Relaxed structures from a DFT study of interstitial Li at the intrinsic stacking fault on (111) in BN (F-43m)

They can include metastable forms and reference structures, such as a clean host or a free molecule. Learned potentials proposed many of the starting structures, and made any amorphous part.

A guest at one site (B132LiN132, charge +1), relaxed in r2SCAN:
265
Lattice="7.6573 -4.4209 0 0 8.8419 0 0 0 22.9619" pbc="T T T"
N 3.829 -2.21 1.537
N 6.381 -2.21 1.537
N 0 0.001 1.537
N 2.553 0.001 1.537
N 5.105 0.001 1.537
N 1.277 2.211 1.537
N 3.829 2.211 1.537
N 6.381 2.211 1.537
N 0 4.421 1.537
N 2.553 4.421 1.537
N 5.105 4.422 1.537
N 1.276 6.632 1.537
B 5.105 -2.947 2.054
B 1.276 -0.736 2.054
B 3.829 -0.736 2.054
B 6.381 -0.736 2.054
B 0 1.474 2.054
B 2.553 1.474 2.054
B 5.105 1.474 2.054
B 1.277 3.685 2.054
B 3.829 3.685 2.054
B 6.381 3.685 2.054
B 0 5.895 2.054
B 2.553 5.895 2.054
N 5.105 -2.947 3.621
N 1.276 -0.736 3.621
N 3.829 -0.736 3.621
N 6.381 -0.736 3.621
N 0 1.474 3.621
N 2.553 1.474 3.621
N 5.105 1.474 3.621
N 1.277 3.685 3.621
N 3.829 3.685 3.621
N 6.381 3.685 3.621
N 0 5.895 3.621
N 2.553 5.895 3.621
B 6.381 -3.684 4.135
B 2.552 -1.473 4.135
B 5.105 -1.473 4.135
B 1.277 0.737 4.135
B 3.829 0.737 4.135
B 6.381 0.737 4.135
B 0 2.947 4.135
B 2.553 2.948 4.135
B 5.105 2.948 4.135
B 1.277 5.158 4.135
B 3.829 5.158 4.135
B 0 7.369 4.135
N 6.381 -3.684 5.706
N 2.552 -1.473 5.705
N 5.105 -1.473 5.706
N 1.277 0.737 5.706
N 3.829 0.738 5.706
N 6.381 0.737 5.706
N 0 2.947 5.705
N 2.553 2.948 5.706
N 5.106 2.948 5.705
N 1.276 5.158 5.706
N 3.828 5.159 5.706
N 0 7.369 5.706
B 3.827 -2.209 6.217
B 6.381 -2.209 6.217
B 0 0.001 6.216
B 2.553 0.001 6.217
B 5.105 0.001 6.22
B 1.277 2.211 6.217
B 3.831 2.212 6.217
B 6.381 2.21 6.217
B 0 4.419 6.217
B 2.553 4.421 6.22
B 5.105 4.422 6.217
B 1.277 6.631 6.217
N 3.825 -2.208 7.789
N 6.38 -2.21 7.792
N 0 0.001 7.793
N 2.553 0.002 7.792
N 5.105 0.001 7.794
N 1.278 2.211 7.792
N 3.833 2.213 7.789
N 6.382 2.21 7.792
N 0 4.417 7.789
N 2.553 4.421 7.794
N 5.104 4.423 7.792
N 1.276 6.631 7.792
B 5.096 -2.941 8.291
B 1.278 -0.737 8.296
B 3.829 -0.735 8.307
B 6.38 -0.737 8.307
B 0 1.476 8.296
B 2.562 1.48 8.291
B 5.106 1.473 8.307
B 1.278 3.684 8.307
B 3.829 3.686 8.307
B 6.38 3.684 8.296
B 0 5.884 8.291
B 2.552 5.894 8.307
N 5.079 -2.931 9.866
N 1.282 -0.74 9.879
N 3.828 -0.732 9.881
N 6.379 -0.739 9.881
N 0 1.481 9.879
N 2.579 1.49 9.866
N 5.109 1.473 9.881
N 1.279 3.682 9.881
N 3.83 3.688 9.881
N 6.376 3.681 9.879
N 0 5.864 9.866
N 2.549 5.894 9.881
B 6.297 -3.635 10.354
B 2.561 -1.478 10.409
B 5.098 -1.46 10.407
B 3.844 0.737 10.407
B 6.374 0.724 10.407
B 1.361 0.786 10.354
B 5.097 2.943 10.409
B 0 2.958 10.409
B 2.56 2.961 10.407
B 1.284 5.145 10.407
B 3.814 5.158 10.407
B 0 7.272 10.354
Li 0 0 11.189
N 6.35 -3.666 11.993
N 2.56 -1.477 11.988
N 5.102 -1.47 11.984
N 3.833 0.738 11.984
N 6.38 0.733 11.984
N 1.308 0.755 11.993
N 5.098 2.944 11.988
N 0 2.956 11.988
N 2.556 2.951 11.984
N 1.278 5.154 11.984
N 3.825 5.159 11.984
N 0 7.333 11.993
B 5.085 -2.935 12.527
B 3.834 -0.734 12.522
B 6.377 -0.733 12.522
B 2.573 1.486 12.527
B 5.105 1.468 12.522
B 1.281 3.688 12.522
B 3.824 3.687 12.522
B 0 5.872 12.527
B 2.553 5.889 12.522
B 1.318 -0.76 12.551
B 0 1.522 12.551
B 6.34 3.661 12.551
N 5.101 -2.945 14.089
N 1.281 -0.739 14.091
N 3.83 -0.736 14.089
N 6.38 -0.736 14.089
N 0 1.479 14.091
N 2.557 1.476 14.089
N 5.105 1.473 14.089
N 1.277 3.685 14.089
N 3.828 3.685 14.089
N 6.377 3.682 14.091
N 0 5.891 14.089
N 2.553 5.894 14.089
B 6.376 -3.681 14.621
B 2.559 -1.477 14.624
B 5.105 -1.471 14.621
B 1.282 0.74 14.621
B 3.831 0.737 14.621
B 6.38 0.736 14.621
B 2.553 2.95 14.621
B 5.099 2.944 14.624
B 0 2.955 14.624
B 1.278 5.157 14.621
B 3.827 5.158 14.621
B 0 7.363 14.621
N 6.381 -3.683 16.17
N 2.554 -1.474 16.173
N 5.105 -1.473 16.172
N 1.277 0.738 16.17
N 3.829 0.737 16.172
N 6.381 0.737 16.172
N 0 2.949 16.173
N 2.553 2.948 16.172
N 5.104 2.947 16.173
N 1.277 5.158 16.172
N 3.829 5.158 16.172
N 0 7.368 16.17
B 3.83 -2.21 16.699
B 6.381 -2.209 16.698
B 0 0.001 16.697
B 2.554 0 16.698
B 5.105 0.001 16.699
B 1.277 2.212 16.698
B 3.828 2.211 16.699
B 6.381 2.21 16.698
B 0 4.422 16.699
B 2.553 4.421 16.699
B 5.104 4.421 16.698
B 1.277 6.631 16.698
N 3.829 -2.21 18.253
N 6.381 -2.21 18.252
N 0 0.001 18.251
N 2.553 0.001 18.252
N 5.105 0.001 18.253
N 1.276 2.211 18.252
N 3.829 2.211 18.253
N 6.381 2.211 18.252
N 0 4.422 18.253
N 2.553 4.421 18.253
N 5.105 4.421 18.252
N 1.276 6.632 18.252
B 5.105 -2.947 18.777
B 1.276 -0.736 18.776
B 3.829 -0.736 18.777
B 6.381 -0.736 18.777
B 0 1.474 18.776
B 2.553 1.474 18.777
B 5.105 1.474 18.777
B 1.277 3.685 18.777
B 3.829 3.685 18.777
B 6.381 3.685 18.776
B 0 5.895 18.777
B 2.553 5.895 18.777
N 5.105 -2.947 20.334
N 1.276 -0.736 20.334
N 3.829 -0.736 20.334
N 6.381 -0.736 20.334
N 0 1.474 20.334
N 2.553 1.474 20.334
N 5.105 1.474 20.334
N 1.276 3.685 20.334
N 3.829 3.685 20.334
N 6.381 3.685 20.334
N 0 5.895 20.334
N 2.553 5.895 20.334
B 6.381 -3.684 20.856
B 2.553 -1.473 20.856
B 5.105 -1.473 20.856
B 1.276 0.737 20.856
B 3.829 0.737 20.856
B 6.381 0.737 20.856
B 0 2.948 20.856
B 2.553 2.948 20.856
B 5.105 2.948 20.856
B 1.276 5.158 20.856
B 3.829 5.158 20.856
B 0 7.369 20.856
N 6.381 -3.684 22.416
N 2.553 -1.473 22.416
N 5.105 -1.473 22.416
N 1.276 0.737 22.416
N 3.829 0.737 22.416
N 6.381 0.737 22.416
N 0 2.948 22.416
N 2.553 2.948 22.416
N 5.105 2.948 22.416
N 1.276 5.158 22.416
N 3.829 5.158 22.416
N 0 7.369 22.416
B 3.829 -2.21 22.935
B 6.381 -2.21 22.935
B 0 0.001 22.935
B 2.553 0.001 22.935
B 5.105 0.001 22.935
B 1.277 2.211 22.935
B 3.829 2.211 22.935
B 6.381 2.211 22.935
B 0 4.421 22.935
B 2.553 4.421 22.935
B 5.105 4.422 22.935
B 1.276 6.632 22.935

A guest at one site (B132LiN132, charge +1), relaxed in r2SCAN:
265
Lattice="7.6573 -4.4209 0 0 8.8419 0 0 0 22.9619" pbc="T T T"
N 3.829 -2.21 1.538
N 6.382 -2.21 1.538
N 0 0 1.538
N 2.553 0 1.538
N 5.105 0 1.538
N 1.277 2.211 1.538
N 3.829 2.211 1.538
N 6.381 2.211 1.538
N 0 4.421 1.538
N 2.553 4.421 1.538
N 5.105 4.421 1.538
N 1.277 6.632 1.538
B 5.105 -2.947 2.057
B 1.277 -0.737 2.057
B 3.829 -0.737 2.057
B 6.381 -0.737 2.057
B 0 1.474 2.057
B 2.553 1.474 2.057
B 5.105 1.474 2.057
B 1.277 3.684 2.057
B 3.829 3.684 2.057
B 6.381 3.684 2.057
B 0 5.895 2.057
B 2.553 5.895 2.057
N 5.105 -2.947 3.621
N 1.277 -0.737 3.621
N 3.829 -0.737 3.621
N 6.382 -0.737 3.621
N 0 1.474 3.621
N 2.553 1.474 3.621
N 5.105 1.474 3.621
N 1.277 3.684 3.621
N 3.829 3.684 3.621
N 6.381 3.684 3.621
N 0 5.895 3.621
N 2.553 5.895 3.621
B 6.382 -3.684 4.137
B 2.553 -1.473 4.137
B 5.105 -1.474 4.137
B 1.277 0.737 4.137
B 3.829 0.737 4.137
B 6.382 0.737 4.137
B 0 2.948 4.137
B 2.553 2.947 4.137
B 5.105 2.947 4.137
B 1.277 5.158 4.137
B 3.829 5.158 4.137
B 0 7.368 4.137
N 6.382 -3.684 5.705
N 2.553 -1.474 5.705
N 5.105 -1.474 5.704
N 1.277 0.737 5.705
N 3.829 0.737 5.704
N 6.382 0.737 5.704
N 0 2.948 5.705
N 2.553 2.947 5.704
N 5.105 2.947 5.705
N 1.277 5.158 5.704
N 3.829 5.158 5.704
N 0 7.368 5.705
B 3.829 -2.21 6.219
B 6.381 -2.21 6.219
B 0 0 6.219
B 2.553 0 6.219
B 5.105 0 6.218
B 1.277 2.211 6.219
B 3.829 2.21 6.219
B 6.381 2.211 6.219
B 0 4.421 6.219
B 2.553 4.421 6.218
B 5.105 4.421 6.219
B 1.277 6.632 6.219
N 3.83 -2.211 7.789
N 6.381 -2.21 7.79
N 0 0 7.791
N 2.553 0 7.79
N 5.105 0 7.788
N 1.277 2.211 7.79
N 3.828 2.21 7.789
N 6.381 2.21 7.79
N 0 4.422 7.789
N 2.553 4.421 7.788
N 5.105 4.421 7.79
N 1.277 6.631 7.79
B 5.105 -2.947 8.302
B 1.277 -0.737 8.3
B 3.831 -0.737 8.3
B 6.381 -0.735 8.3
B 0 1.475 8.3
B 2.553 1.474 8.302
B 5.104 1.472 8.3
B 1.277 3.686 8.3
B 3.827 3.684 8.3
B 6.381 3.684 8.3
B 0 5.895 8.302
B 2.554 5.893 8.3
N 5.106 -2.948 9.876
N 1.279 -0.738 9.876
N 3.832 -0.738 9.873
N 6.381 -0.734 9.873
N 0 1.476 9.876
N 2.552 1.473 9.876
N 5.103 1.472 9.873
N 1.277 3.687 9.873
N 3.826 3.683 9.873
N 6.38 3.683 9.876
N 0 5.896 9.876
N 2.555 5.893 9.873
B 6.379 -3.683 10.384
B 2.564 -1.48 10.379
B 5.108 -1.473 10.394
B 1.279 0.738 10.384
B 3.828 0.735 10.394
B 6.38 0.739 10.394
B 2.551 2.948 10.394
B 5.094 2.941 10.379
B 0 2.96 10.379
B 1.278 5.16 10.394
B 3.83 5.156 10.394
B 0 7.366 10.384
N 6.376 -3.681 11.979
N 2.581 -1.489 11.966
N 5.11 -1.472 11.981
N 1.282 0.74 11.979
N 3.828 0.732 11.981
N 6.378 0.741 11.981
N 2.548 2.949 11.981
N 5.078 2.931 11.966
N 0 2.98 11.966
N 1.28 5.162 11.981
N 3.831 5.153 11.981
N 0 7.362 11.979
B 5.097 -2.942 12.511
B 1.362 -0.786 12.458
B 3.844 -0.737 12.51
B 6.374 -0.723 12.51
B 2.561 1.479 12.511
B 5.097 1.461 12.51
B 0 1.573 12.458
B 6.296 3.635 12.458
B 1.284 3.698 12.51
B 3.814 3.684 12.51
B 0 5.885 12.511
B 2.561 5.882 12.51
Li 0 0 13.287
N 5.098 -2.943 14.09
N 1.308 -0.754 14.095
N 3.833 -0.738 14.086
N 6.38 -0.732 14.086
N 0 1.509 14.095
N 2.56 1.478 14.09
N 5.102 1.471 14.086
N 1.278 3.689 14.086
N 3.825 3.683 14.086
N 6.351 3.666 14.095
N 0 5.887 14.09
N 2.556 5.892 14.086
B 6.34 -3.66 14.648
B 2.573 -1.485 14.625
B 5.105 -1.468 14.619
B 3.834 0.734 14.619
B 6.376 0.734 14.619
B 1.318 0.761 14.648
B 5.085 2.936 14.625
B 0 2.971 14.625
B 2.553 2.953 14.619
B 1.282 5.155 14.619
B 3.824 5.155 14.619
B 0 7.32 14.648
N 6.378 -3.682 16.177
N 2.557 -1.476 16.176
N 5.106 -1.472 16.174
N 1.28 0.739 16.177
N 3.83 0.736 16.174
N 6.38 0.737 16.174
N 2.552 2.949 16.174
N 5.101 2.945 16.176
N 0 2.952 16.176
N 1.278 5.158 16.174
N 3.829 5.157 16.174
N 0 7.364 16.177
B 3.832 -2.212 16.704
B 6.38 -2.203 16.706
B 0 0 16.701
B 2.56 -0.002 16.706
B 5.105 0 16.703
B 1.278 2.218 16.706
B 3.826 2.209 16.704
B 6.376 2.206 16.706
B 0 4.424 16.704
B 2.553 4.421 16.703
B 5.099 4.419 16.706
B 1.282 6.627 16.706
N 3.83 -2.211 18.256
N 6.382 -2.209 18.255
N 0 0 18.252
N 2.554 0 18.255
N 5.105 0 18.256
N 1.276 2.212 18.255
N 3.828 2.21 18.256
N 6.381 2.21 18.255
N 0 4.422 18.256
N 2.553 4.421 18.256
N 5.105 4.421 18.255
N 1.278 6.631 18.255
B 5.105 -2.947 18.782
B 1.277 -0.737 18.781
B 3.83 -0.737 18.782
B 6.381 -0.735 18.782
B 0 1.475 18.781
B 2.553 1.474 18.782
B 5.104 1.473 18.782
B 1.277 3.686 18.782
B 3.828 3.684 18.782
B 6.381 3.684 18.781
B 0 5.895 18.782
B 2.554 5.894 18.782
N 5.106 -2.947 20.336
N 1.276 -0.737 20.335
N 3.829 -0.737 20.336
N 6.382 -0.736 20.336
N 0 1.474 20.335
N 2.553 1.474 20.336
N 5.105 1.474 20.336
N 1.277 3.685 20.336
N 3.829 3.684 20.336
N 6.382 3.684 20.335
N 0 5.895 20.336
N 2.553 5.895 20.336
B 6.382 -3.684 20.86
B 2.553 -1.474 20.86
B 5.105 -1.473 20.86
B 1.277 0.737 20.86
B 3.829 0.737 20.86
B 6.381 0.737 20.86
B 0 2.948 20.86
B 2.553 2.947 20.86
B 5.105 2.947 20.86
B 1.277 5.158 20.86
B 3.829 5.158 20.86
B 0 7.369 20.86
N 6.382 -3.684 22.417
N 2.553 -1.473 22.417
N 5.105 -1.474 22.418
N 1.277 0.737 22.417
N 3.829 0.737 22.418
N 6.381 0.737 22.418
N 0 2.947 22.417
N 2.553 2.947 22.418
N 5.105 2.948 22.417
N 1.277 5.158 22.418
N 3.829 5.158 22.418
N 0 7.369 22.417
B 3.829 -2.21 22.939
B 6.382 -2.21 22.939
B 0 0 22.939
B 2.553 0 22.939
B 5.105 0 22.939
B 1.277 2.211 22.939
B 3.829 2.211 22.939
B 6.382 2.211 22.939
B 0 4.421 22.939
B 2.553 4.421 22.939
B 5.105 4.421 22.939
B 1.277 6.632 22.939

A guest at one site (B132LiN132, charge +1), relaxed in r2SCAN:
265
Lattice="7.6573 -4.4209 0 0 8.8419 0 0 0 22.9619" pbc="T T T"
N 3.829 -2.21 1.541
N 6.381 -2.21 1.541
N 0 0 1.541
N 2.552 0 1.541
N 5.105 0 1.541
N 1.276 2.211 1.541
N 3.828 2.21 1.541
N 6.381 2.211 1.541
N 0 4.421 1.541
N 2.552 4.421 1.541
N 5.104 4.421 1.541
N 1.276 6.632 1.541
B 5.105 -2.947 2.063
B 1.276 -0.737 2.063
B 3.828 -0.737 2.063
B 6.381 -0.736 2.063
B 0 1.474 2.063
B 2.552 1.474 2.063
B 5.104 1.474 2.063
B 1.276 3.684 2.063
B 3.828 3.684 2.063
B 6.381 3.684 2.063
B 0 5.895 2.063
B 2.552 5.895 2.063
N 5.105 -2.947 3.623
N 1.276 -0.737 3.623
N 3.828 -0.737 3.623
N 6.381 -0.737 3.623
N 0 1.474 3.623
N 2.552 1.474 3.623
N 5.105 1.474 3.623
N 1.276 3.684 3.623
N 3.828 3.684 3.623
N 6.381 3.684 3.623
N 0 5.895 3.623
N 2.552 5.895 3.623
B 6.381 -3.684 4.142
B 2.552 -1.473 4.142
B 5.105 -1.473 4.142
B 1.276 0.737 4.142
B 3.828 0.737 4.142
B 6.381 0.737 4.142
B 0 2.947 4.142
B 2.552 2.947 4.142
B 5.105 2.947 4.142
B 1.276 5.158 4.142
B 3.828 5.158 4.142
B 0 7.368 4.142
N 6.381 -3.684 5.705
N 2.552 -1.473 5.705
N 5.105 -1.473 5.705
N 1.276 0.737 5.705
N 3.828 0.737 5.705
N 6.381 0.737 5.705
N 0 2.947 5.705
N 2.552 2.947 5.705
N 5.105 2.947 5.705
N 1.276 5.158 5.705
N 3.828 5.158 5.705
N 0 7.368 5.705
B 3.828 -2.21 6.221
B 6.381 -2.21 6.222
B 0 0 6.222
B 2.552 0 6.222
B 5.105 0 6.221
B 1.276 2.211 6.222
B 3.828 2.211 6.221
B 6.381 2.211 6.222
B 0 4.421 6.221
B 2.552 4.421 6.221
B 5.105 4.421 6.222
B 1.276 6.632 6.222
N 3.828 -2.21 7.789
N 6.381 -2.21 7.789
N 0 0 7.789
N 2.552 0 7.789
N 5.105 0 7.788
N 1.276 2.211 7.789
N 3.828 2.211 7.789
N 6.381 2.211 7.789
N 0 4.421 7.789
N 2.552 4.421 7.788
N 5.105 4.421 7.789
N 1.276 6.632 7.789
B 5.104 -2.947 8.302
B 1.276 -0.737 8.302
B 3.828 -0.737 8.302
B 6.381 -0.737 8.302
B 0 1.474 8.302
B 2.552 1.474 8.302
B 5.105 1.474 8.302
B 1.276 3.684 8.302
B 3.828 3.684 8.302
B 6.381 3.684 8.302
B 0 5.895 8.302
B 2.552 5.895 8.302
N 5.104 -2.947 9.872
N 1.276 -0.737 9.873
N 3.828 -0.737 9.872
N 6.381 -0.737 9.872
N 0 1.474 9.873
N 2.552 1.474 9.872
N 5.105 1.474 9.872
N 1.276 3.684 9.872
N 3.828 3.684 9.872
N 6.381 3.684 9.873
N 0 5.894 9.872
N 2.552 5.895 9.872
B 6.38 -3.683 10.387
B 2.553 -1.474 10.388
B 5.104 -1.472 10.387
B 1.277 0.737 10.387
B 3.83 0.737 10.387
B 6.38 0.736 10.387
B 0 2.949 10.388
B 2.553 2.949 10.387
B 5.103 2.947 10.388
B 1.277 5.157 10.387
B 3.827 5.158 10.387
B 0 7.367 10.387
N 6.378 -3.682 11.976
N 2.553 -1.474 11.974
N 5.103 -1.471 11.973
N 1.279 0.739 11.976
N 3.831 0.738 11.973
N 6.38 0.734 11.973
N 0 2.949 11.974
N 2.554 2.95 11.973
N 5.104 2.947 11.974
N 1.277 5.155 11.973
N 3.826 5.159 11.973
N 0 7.365 11.976
B 5.093 -2.941 12.48
B 1.281 -0.739 12.485
B 3.828 -0.735 12.497
B 6.379 -0.738 12.497
B 0 1.479 12.485
B 2.563 1.48 12.48
B 5.107 1.473 12.497
B 1.278 3.683 12.497
B 3.829 3.686 12.497
B 6.376 3.682 12.485
B 0 5.882 12.48
B 2.55 5.894 12.497
N 5.069 -2.927 14.07
N 1.29 -0.745 14.071
N 3.828 -0.731 14.083
N 6.376 -0.74 14.083
N 0 1.49 14.071
N 2.587 1.494 14.07
N 5.11 1.472 14.083
N 1.28 3.681 14.083
N 3.829 3.69 14.083
N 6.366 3.676 14.071
N 0 5.854 14.07
N 2.547 5.893 14.083
B 6.273 -3.622 14.564
B 2.563 -1.48 14.61
B 5.095 -1.456 14.61
B 3.848 0.736 14.61
B 6.371 0.721 14.61
B 1.383 0.799 14.564
B 5.094 2.941 14.61
B 0 2.96 14.61
B 2.561 2.965 14.61
B 1.286 5.142 14.61
B 3.809 5.157 14.61
B 0 7.244 14.564
Li 0 0 15.132
N 6.365 -3.675 16.184
N 2.553 -1.474 16.172
N 5.103 -1.471 16.172
N 1.291 0.746 16.184
N 3.831 0.738 16.172
N 6.38 0.734 16.172
N 0 2.948 16.172
N 2.554 2.95 16.172
N 5.104 2.947 16.172
N 1.277 5.155 16.172
N 3.825 5.158 16.172
N 0 7.351 16.184
B 3.829 -2.211 16.702
B 6.377 -2.196 16.706
B 2.566 -0.004 16.706
B 5.105 0 16.703
B 1.28 2.225 16.706
B 3.828 2.21 16.702
B 6.37 2.2 16.706
B 0 4.422 16.702
B 2.552 4.421 16.703
B 5.09 4.417 16.706
B 1.287 6.621 16.706
B 0 0 16.828
N 3.83 -2.211 18.257
N 6.381 -2.208 18.26
N 0 0 18.299
N 2.554 -0.001 18.26
N 5.105 0 18.258
N 1.275 2.213 18.26
N 3.827 2.21 18.257
N 6.379 2.21 18.26
N 0 4.422 18.257
N 2.552 4.421 18.258
N 5.103 4.42 18.26
N 1.278 6.631 18.26
B 5.103 -2.946 18.787
B 1.29 -0.745 18.802
B 3.832 -0.738 18.787
B 6.381 -0.733 18.787
B 0 1.49 18.802
B 2.554 1.475 18.787
B 5.102 1.472 18.787
B 1.276 3.688 18.787
B 3.825 3.683 18.787
B 6.367 3.676 18.802
B 0 5.893 18.787
B 2.555 5.893 18.787
N 5.105 -2.947 20.34
N 1.279 -0.738 20.346
N 3.829 -0.737 20.341
N 6.381 -0.735 20.341
N 0 1.478 20.346
N 2.552 1.474 20.34
N 5.103 1.473 20.341
N 1.276 3.686 20.341
N 3.827 3.684 20.341
N 6.378 3.682 20.346
N 0 5.895 20.34
N 2.553 5.894 20.341
B 6.379 -3.683 20.87
B 2.555 -1.475 20.87
B 5.105 -1.473 20.867
B 1.278 0.738 20.87
B 3.828 0.736 20.867
B 6.38 0.737 20.867
B 2.552 2.948 20.867
B 5.101 2.946 20.87
B 0 2.951 20.87
B 1.277 5.158 20.867
B 3.828 5.157 20.867
B 0 7.366 20.87
N 6.381 -3.684 22.422
N 2.553 -1.474 22.423
N 5.105 -1.474 22.422
N 1.276 0.737 22.422
N 3.828 0.737 22.422
N 6.381 0.737 22.422
N 0 2.949 22.423
N 2.552 2.947 22.422
N 5.103 2.947 22.423
N 1.276 5.158 22.422
N 3.829 5.158 22.422
N 0 7.368 22.422
B 3.829 -2.211 22.946
B 6.381 -2.21 22.946
B 0 0 22.946
B 2.553 0 22.946
B 5.105 0 22.946
B 1.276 2.211 22.946
B 3.828 2.21 22.946
B 6.38 2.21 22.946
B 0 4.422 22.946
B 2.552 4.421 22.946
B 5.104 4.421 22.946
B 1.276 6.631 22.946
